Relaxed surfaces of Lu3InRu2 (Cmcm)

Miller indices refer to the conventional cell with roughly a = 4.8 Å, b = 14.6 Å, c = 6.8 Å. A slab's termination, or an adsorbate's site, needn't be the most stable one. Unless it was free, the lattice is the bulk crystal's, which may come from another functional.

A (010) slab (4 In, 12 Lu and 8 Ru atoms), relaxed in r2SCAN+rVV10:
24
Lattice="4.7948 0 0 0 6.8127 0 0 0 27.5504" pbc="T T F"
In 0 5.109 7.567
Lu 2.397 0.142 7.851
Lu 2.397 3.265 7.851
Ru 0 1.703 7.965
Ru 2.397 5.109 10.034
Lu 0 3.413 10.146
Lu 0 6.806 10.146
Ru 2.397 1.703 10.181
Lu 2.397 3.485 12.395
Lu 2.397 6.734 12.395
Ru 0 5.109 12.627
In 0 1.703 12.681
Ru 2.397 1.703 14.923
In 2.397 5.109 14.869
Lu 0 0.079 15.155
Lu 0 3.328 15.155
Lu 2.397 0.006 17.405
Lu 2.397 3.4 17.405
Ru 0 5.109 17.369
Ru 0 1.703 17.516
Ru 2.397 5.109 19.585
Lu 0 3.548 19.699
Lu 0 6.671 19.699
In 2.397 1.703 19.984

A (001) slab (8 In, 24 Lu and 16 Ru atoms), relaxed in r2SCAN+rVV10 with the first 18 atoms held:
48
Lattice="4.7948 0 0 0 14.5779 0 0 0 28.8653" pbc="T T F"
Ru 0 2.468 12.729
In 2.397 4.778 12.729
Ru 0 7.247 12.729
Ru 2.397 9.757 12.729
In 0 12.067 12.729
Ru 2.397 14.536 12.729
Lu 0 0 14.433
Lu 2.397 2.279 14.355
Lu 2.397 7.289 14.433
Lu 0 9.568 14.355
Lu 0 5.01 14.511
Lu 2.397 12.299 14.511
Ru 2.397 0.042 16.136
In 0 2.511 16.136
Ru 2.397 4.821 16.136
Ru 0 7.33 16.136
In 2.397 9.8 16.136
Ru 0 12.11 16.136
Lu 0 0.104 7.921
Lu 0 5.091 7.884
Lu 2.397 12.102 8.044
In 2.397 2.53 8.077
In 2.397 7.439 8.142
Ru 2.397 0.027 9.306
Ru 2.397 4.889 9.412
Ru 0 7.192 9.463
Ru 0 12.392 9.481
Lu 0 9.669 10.72
Lu 2.397 2.303 11.039
Lu 0 4.84 10.973
Lu 0 0.098 11.089
Lu 2.397 7.394 11.135
Lu 2.397 12.231 11.071
Lu 0 14.473 17.731
Lu 0 4.986 17.827
Lu 2.397 7.191 17.776
Lu 0 9.635 17.795
Lu 2.397 2.449 17.892
Lu 2.397 12.198 18.146
Ru 2.397 0.097 19.403
Ru 2.397 9.475 19.385
Ru 0 2.4 19.454
Ru 0 7.262 19.559
In 0 14.428 20.723
In 0 4.758 20.789
Lu 0 9.765 20.821
Lu 2.397 7.185 20.944
Lu 2.397 2.198 20.981

A (130) slab (6 In, 18 Lu and 12 Ru atoms), relaxed in r2SCAN+rVV10:
36
Lattice="6.8127 0 0 0 10.2399 0 0 0 25.479" pbc="T T F"
Lu 0.053 7.389 7.851
Lu 3.469 9.978 7.903
Lu 3.426 6.491 8.133
In 2.567 2.999 8.214
In 5.824 4.244 8.335
Ru 1.471 5.199 9.359
Ru 4.919 8.402 9.436
Ru 4.743 1.873 9.506
Ru 1.814 8.393 9.492
Lu 6.637 0.007 10.521
Lu 3.191 0.125 10.975
Lu 0.091 3.404 11.018
Lu 3.343 3.638 11.073
Lu 6.612 6.752 11.051
Lu 3.35 6.88 11.258
In 4.938 1.635 12.694
Ru 1.617 5.219 12.711
Ru 5.011 8.667 12.726
Ru 1.604 1.71 12.753
Ru 5.023 5.158 12.768
In 1.532 8.742 12.785
Lu 6.756 3.497 14.221
Lu 3.205 3.625 14.428
Lu 6.749 6.739 14.406
Lu 6.597 0.012 14.504
Lu 3.497 6.973 14.461
Lu 3.231 0.13 14.958
Ru 1.513 1.975 16.043
Ru 5.22 1.984 15.986
Ru 1.336 8.504 15.973
Ru 4.878 5.178 16.12
In 2.418 6.132 17.144
Lu 0.019 3.886 17.346
In 5.974 7.378 17.265
Lu 0.063 0.399 17.576
Lu 3.46 2.988 17.628

A (132) slab (10 In, 30 Lu and 20 Ru atoms), relaxed in r2SCAN+rVV10:
60
Lattice="10.2399 0 0 3.5046 9.644 0 0 0 25.1434" pbc="T T F"
Lu 3.481 1.598 7.336
In 8.31 0.033 7.531
Lu 6.953 2.835 7.603
In 2.303 4.473 7.555
Lu 10.383 6.937 7.637
Lu 6.853 7.219 7.663
Lu 10.341 2.376 7.835
Lu 3.605 7.24 7.92
Ru 5.103 9.521 7.97
Ru 5.107 4.845 8.052
Ru 8.596 4.907 8.074
Ru 8.855 9.357 8.065
In 5.024 2.416 9.906
Lu 10.202 0.001 10.137
Ru 1.833 2.363 10.123
Ru 8.555 2.401 10.088
Lu 10.322 4.659 10.117
In 8.692 7.23 10.105
Ru 11.995 7.213 10.117
Lu 6.871 9.574 10.101
Lu 3.561 4.98 10.241
Ru 5.248 7.251 10.227
Lu 6.923 0.038 10.273
Lu 6.885 4.814 10.262
In 1.764 0.063 12.549
Lu 10.148 2.402 12.475
Ru 8.582 0.016 12.554
Lu 6.872 2.416 12.572
In 1.741 4.768 12.594
Ru 5.162 4.816 12.59
Ru 8.652 4.852 12.57
Lu 6.842 7.129 12.573
Lu 3.505 7.238 12.572
Lu 10.407 7.347 12.571
Ru 8.597 9.624 12.573
Lu 3.596 2.429 12.668
Lu 6.86 0.017 14.881
Lu 6.821 4.793 14.87
Ru 12.001 7.224 14.916
Lu 13.688 9.496 14.902
Lu 3.422 0.172 15.027
Ru 1.672 2.468 15.02
Lu 3.543 4.83 15.006
Lu 10.378 4.902 15.042
In 8.557 7.245 15.038
Ru 5.254 7.262 15.027
Ru 5.189 2.43 15.055
In 8.72 2.415 15.237
Ru 8.394 5.118 17.078
Ru 8.653 9.569 17.069
Ru 12.142 9.63 17.091
Ru 1.907 4.954 17.173
Lu 3.404 7.235 17.224
Lu 3.403 2.455 17.308
Lu 6.792 1.996 17.541
Lu 10.396 7.256 17.481
Lu 6.866 7.538 17.506
In 1.201 0.358 17.588
In 5.434 4.798 17.613
Lu 10.263 3.233 17.807

A (010) slab (2 In, 6 Lu and 4 Ru atoms), relaxed in RPBE:
12
Lattice="4.9025 0 0 0 6.9524 0 0 0 20.3984" pbc="T T F"
In 0 5.214 7.475
Lu 2.451 0.152 7.913
Lu 2.451 3.324 7.913
Ru 0 1.738 7.963
Ru 2.451 5.214 10.089
Lu 0 0 10.199
Lu 0 3.476 10.199
Ru 2.451 1.738 10.31
Ru 0 5.214 12.435
Lu 2.451 3.629 12.485
Lu 2.451 6.8 12.485
In 0 1.738 12.924

A (010) slab with N added as an adsorbate (4 In, 12 Lu, 1 N and 8 Ru atoms), relaxed in RPBE with the first 16 atoms held:
25
Lattice="4.9025 6.9524 0 -4.9025 6.9524 0 0 0 20.3984" pbc="T T F"
In 0 5.214 6.225
In 0 12.167 6.225
Ru 0 1.738 6.713
Lu -2.451 7.105 6.663
Lu 2.451 7.105 6.663
Ru 0 8.691 6.713
Lu -2.451 10.276 6.663
Lu 2.451 10.276 6.663
Ru -2.451 5.214 8.839
Ru 2.451 5.214 8.839
Lu 0 0 8.949
Lu 0 3.476 8.949
Lu 0 6.952 8.949
Lu 0 10.429 8.949
Ru -2.451 8.691 9.06
Ru 2.451 8.691 9.06
Ru 0 5.16 11.187
Lu -2.407 6.786 11.201
Lu 2.407 6.786 11.201
Lu -2.294 10.51 11.242
Lu 2.294 10.51 11.241
N 0 10.627 11.322
Ru 0 12.613 11.37
In 0 1.673 11.631
In 0 8.426 12.046

A (010) slab with N added as an adsorbate (4 In, 12 Lu, 1 N and 8 Ru atoms), relaxed in RPBE with the first 16 atoms held:
25
Lattice="4.9025 6.9524 0 -4.9025 6.9524 0 0 0 20.3984" pbc="T T F"
In 0 5.214 6.225
In 0 12.167 6.225
Ru 0 1.738 6.713
Lu -2.451 7.105 6.663
Lu 2.451 7.105 6.663
Ru 0 8.691 6.713
Lu -2.451 10.276 6.663
Lu 2.451 10.276 6.663
Ru -2.451 5.214 8.839
Ru 2.451 5.214 8.839
Lu 0 0 8.949
Lu 0 3.476 8.949
Lu 0 6.952 8.949
Lu 0 10.429 8.949
Ru -2.451 8.691 9.06
Ru 2.451 8.691 9.06
Ru 0.09 12.167 11.119
Lu -2.483 3.617 11.256
Ru -0.106 5.214 11.255
Lu -2.483 6.811 11.256
Lu 2.599 6.806 11.386
Lu -2.304 10.575 11.386
In 0.039 1.841 11.661
In 0.039 8.588 11.661
N 1.405 5.214 12.296

A (010) slab (4 In, 12 Lu and 8 Ru atoms), relaxed in RPBE with the first 16 atoms held:
24
Lattice="4.9025 6.9524 0 -4.9025 6.9524 0 0 0 20.3984" pbc="T T F"
In 0 5.214 6.225
In 0 12.167 6.225
Ru 0 1.738 6.713
Lu -2.451 7.105 6.663
Lu 2.451 7.105 6.663
Ru 0 8.691 6.713
Lu -2.451 10.276 6.663
Lu 2.451 10.276 6.663
Ru -2.451 5.214 8.839
Ru 2.451 5.214 8.839
Lu 0 0 8.949
Lu 0 3.476 8.949
Lu 0 6.952 8.949
Lu 0 10.429 8.949
Ru -2.451 8.691 9.06
Ru 2.451 8.691 9.06
Lu -2.453 3.637 11.241
Lu 2.453 3.637 11.241
Ru 0 5.225 11.188
Lu -2.451 6.806 11.242
Lu 2.451 6.806 11.241
Ru 0 12.173 11.185
In 0 1.748 11.648
In 0 8.695 11.662
